Relaxed crystal structures

CaZn3As3 (P63/mmc), relaxed in r2SCAN:
{"group": "P6_3/mmc", "cell": {"a": 4.116, "c": 20.596}, "sites": [["Ca", "2a", 0, 0, 0], ["Zn", "4f", "1/3", "2/3", 0.1264], ["Zn", "2d", "1/3", "2/3", 0.75], ["As", "4f", "1/3", "2/3", 0.5898], ["As", "2c", "1/3", "2/3", 0.25]]}

CaZn3As3 (P63mc), relaxed in r2SCAN:
{"group": "P6_3mc", "cell": {"a": 4.075, "c": 20.784}, "sites": [["Ca", "2a", 0, 0, 0], ["As", "2b", "1/3", "2/3", 0.592], ["Zn", "2b", "1/3", "2/3", 0.1295], ["As", "2b", "1/3", "2/3", 0.254], ["Zn", "2b", "1/3", "2/3", 0.7212], ["Zn", "2b", "1/3", "2/3", 0.3738], ["As", "2b", "1/3", "2/3", 0.9125]]}

ScZn3As3 (P63mc), relaxed in r2SCAN:
{"group": "P6_3mc", "cell": {"a": 4.04, "c": 19.985}, "sites": [["Sc", "2a", 0, 0, 0], ["As", "2b", "1/3", "2/3", 0.5799], ["Zn", "2b", "1/3", "2/3", 0.1276], ["As", "2b", "1/3", "2/3", 0.2521], ["Zn", "2b", "1/3", "2/3", 0.7343], ["Zn", "2b", "1/3", "2/3", 0.3746], ["As", "2b", "1/3", "2/3", 0.923]]}

MgZn3As3 (Imm2), relaxed in r2SCAN:
{"group": "Imm2", "cell": {"a": 12.272, "b": 4.091, "c": 5.89}, "sites": [["As", "2a", 0, 0, 0.01], ["As", "4c", 0.3287, 0, 0.9897], ["Zn", "2b", 0, 0.5, 0.2584], ["Zn", "4c", 0.3271, 0.5, 0.2338], ["Mg", "2b", 0, 0.5, 0.7454]]}

LaZn3As3 (P-3m1), relaxed in r2SCAN:
{"group": "P-3m1", "cell": {"a": 4.19, "c": 20.738}, "sites": [["La", "2c", 0, 0, 0.1761], ["Zn", "2d", "1/3", "2/3", 0.0457], ["Zn", "2d", "1/3", "2/3", 0.6934], ["Zn", "2d", "1/3", "2/3", 0.4411], ["As", "2d", "1/3", "2/3", 0.9216], ["As", "2d", "1/3", "2/3", 0.2591], ["As", "2d", "1/3", "2/3", 0.5779]]}

LuZn3As3 (P-3m1), relaxed in r2SCAN:
{"group": "P-3m1", "cell": {"a": 4.091, "c": 20.191}, "sites": [["Lu", "2c", 0, 0, 0.1724], ["Zn", "2d", "1/3", "2/3", 0.0447], ["Zn", "2d", "1/3", "2/3", 0.6989], ["Zn", "2d", "1/3", "2/3", 0.4404], ["As", "2d", "1/3", "2/3", 0.9168], ["As", "2d", "1/3", "2/3", 0.2469], ["As", "2d", "1/3", "2/3", 0.5812]]}

LuCdZn2As3 (P-3m1), relaxed in r2SCAN:
{"group": "P-3m1", "cell": {"a": 4.136, "c": 20.864}, "sites": [["Lu", "2c", 0, 0, 0.1849], ["Cd", "2d", "1/3", "2/3", 0.045], ["Zn", "2d", "1/3", "2/3", 0.692], ["Zn", "2d", "1/3", "2/3", 0.4415], ["As", "2d", "1/3", "2/3", 0.8981], ["As", "2d", "1/3", "2/3", 0.2559], ["As", "2d", "1/3", "2/3", 0.5779]]}

LaZn3As3 (P-3m1), relaxed in r2SCAN:
{"group": "P-3m1", "cell": {"a": 4.18, "c": 41.47}, "sites": [["La", "2c", 0, 0, 0.0872], ["La", "2c", 0, 0, 0.3373], ["Zn", "2d", "1/3", "2/3", 0.023], ["Zn", "2d", "1/3", "2/3", 0.8481], ["Zn", "2d", "1/3", "2/3", 0.2174], ["Zn", "2d", "1/3", "2/3", 0.7284], ["Zn", "2d", "1/3", "2/3", 0.4024], ["Zn", "2d", "1/3", "2/3", 0.5268], ["As", "2d", "1/3", "2/3", 0.961], ["As", "2d", "1/3", "2/3", 0.1301], ["As", "2d", "1/3", "2/3", 0.7896], ["As", "2d", "1/3", "2/3", 0.2905], ["As", "2d", "1/3", "2/3", 0.6198], ["As", "2d", "1/3", "2/3", 0.4608]]}

LaZn3As3 (C2/m), relaxed in r2SCAN:
{"group": "C2/m", "cell": {"a": 7.222, "b": 4.186, "c": 41.354, "beta": 90.09}, "sites": [["La", "4i", 0.0012, 0, 0.0878], ["La", "4i", -0.004, 0, 0.3369], ["Zn", "4i", 0.3334, 0, 0.0232], ["Zn", "4i", 0.6632, 0, 0.153], ["Zn", "4i", 0.3913, 0, 0.2183], ["Zn", "4i", 0.6588, 0, 0.2707], ["Zn", "4i", 0.3303, 0, 0.4022], ["Zn", "4i", 0.6566, 0, 0.4732], ["As", "4i", 0.6673, 0, 0.0392], ["As", "4i", 0.3334, 0, 0.1308], ["As", "4i", 0.7303, 0, 0.2106], ["As", "4i", 0.3266, 0, 0.2899], ["As", "4i", 0.6632, 0, 0.3799], ["As", "4i", 0.3224, 0, 0.4607]]}

LaZn3As3 (C2/m), relaxed in PBEsol:
{"group": "C2/m", "cell": {"a": 7.172, "b": 4.163, "c": 40.539, "beta": 89.92}, "sites": [["La", "4i", -0.0008, 0, 0.0877], ["La", "4i", -0.0043, 0, 0.3365], ["Zn", "4i", 0.3323, 0, 0.0235], ["Zn", "4i", 0.6596, 0, 0.1523], ["Zn", "4i", 0.4067, 0, 0.2188], ["Zn", "4i", 0.6591, 0, 0.2707], ["Zn", "4i", 0.3304, 0, 0.4012], ["Zn", "4i", 0.6342, 0, 0.4738], ["As", "4i", 0.6661, 0, 0.0397], ["As", "4i", 0.3302, 0, 0.1312], ["As", "4i", 0.747, 0, 0.2103], ["As", "4i", 0.3263, 0, 0.2899], ["As", "4i", 0.6627, 0, 0.3797], ["As", "4i", 0.299, 0, 0.4606]]}

Zn3ScN3 (P-3m1), relaxed in r2SCAN:
{"group": "P-3m1", "cell": {"a": 3.268, "c": 34.935}, "sites": [["Sc", "2c", 0, 0, 0.096], ["Sc", "2c", 0, 0, 0.3402], ["Zn", "2d", "1/3", "2/3", 0.0317], ["Zn", "2d", "1/3", "2/3", 0.8412], ["Zn", "2d", "1/3", "2/3", 0.2193], ["Zn", "2d", "1/3", "2/3", 0.7226], ["Zn", "2d", "1/3", "2/3", 0.4032], ["Zn", "2d", "1/3", "2/3", 0.5306], ["N", "2d", "1/3", "2/3", 0.9404], ["N", "2d", "1/3", "2/3", 0.1312], ["N", "2d", "1/3", "2/3", 0.7833], ["N", "2d", "1/3", "2/3", 0.3021], ["N", "2d", "1/3", "2/3", 0.626], ["N", "2d", "1/3", "2/3", 0.4595]]}

LaZn3As3 (Cm), relaxed in r2SCAN:
{"group": "Cm", "cell": {"a": 7.226, "b": 4.186, "c": 51.699, "beta": 92.87}, "sites": [["La", "2a", 0.024, 0, 0.0703], ["La", "2a", 0.0887, 0, 0.2696], ["La", "2a", 0.8149, 0, 0.4691], ["La", "2a", 0.91, 0, 0.7305], ["La", "2a", 0.973, 0, 0.93], ["Zn", "2a", 0.3385, 0, 0.0188], ["Zn", "2a", 0.7047, 0, 0.1224], ["Zn", "2a", 0.4498, 0, 0.1738], ["Zn", "2a", 0.7327, 0, 0.2168], ["Zn", "2a", 0.4352, 0, 0.3217], ["Zn", "2a", 0.1763, 0, 0.3742], ["Zn", "2a", 0.4591, 0, 0.4161], ["Zn", "2a", 0.1669, 0, 0.5213], ["Zn", "2a", 0.5189, 0, 0.5783], ["Zn", "2a", 0.2058, 0, 0.6212], ["Zn", "2a", 0.5579, 0, 0.6782], ["Zn", "2a", 0.2657, 0, 0.7835], ["Zn", "2a", 0.5475, 0, 0.8253], ["Zn", "2a", 0.2929, 0, 0.8778], ["Zn", "2a", 0.6586, 0, 0.9816], ["As", "2a", 0.6768, 0, 0.0316], ["As", "2a", 0.3684, 0, 0.1051], ["As", "2a", 0.7866, 0, 0.1689], ["As", "2a", 0.4064, 0, 0.2326], ["As", "2a", 0.7661, 0, 0.3045], ["As", "2a", 0.5123, 0, 0.3681], ["As", "2a", 0.1324, 0, 0.4318], ["As", "2a", 0.4939, 0, 0.5037], ["As", "2a", 0.1814, 0, 0.5683], ["As", "2a", 0.5433, 0, 0.6313], ["As", "2a", 0.231, 0, 0.6961], ["As", "2a", 0.5925, 0, 0.7681], ["As", "2a", 0.2107, 0, 0.8317], ["As", "2a", 0.6289, 0, 0.8955], ["As", "2a", 0.3204, 0, 0.9689]]}

LaZn3As3 (R-3), relaxed in r2SCAN:
{"group": "R-3", "cell": {"a": 7.203, "c": 21.233}, "sites": [["La", "6c", 0, 0, 0.1663], ["Zn", "18f", 0.0016, 0.3368, 0.6233], ["As", "18f", 0.0009, 0.3305, 0.4124]]}
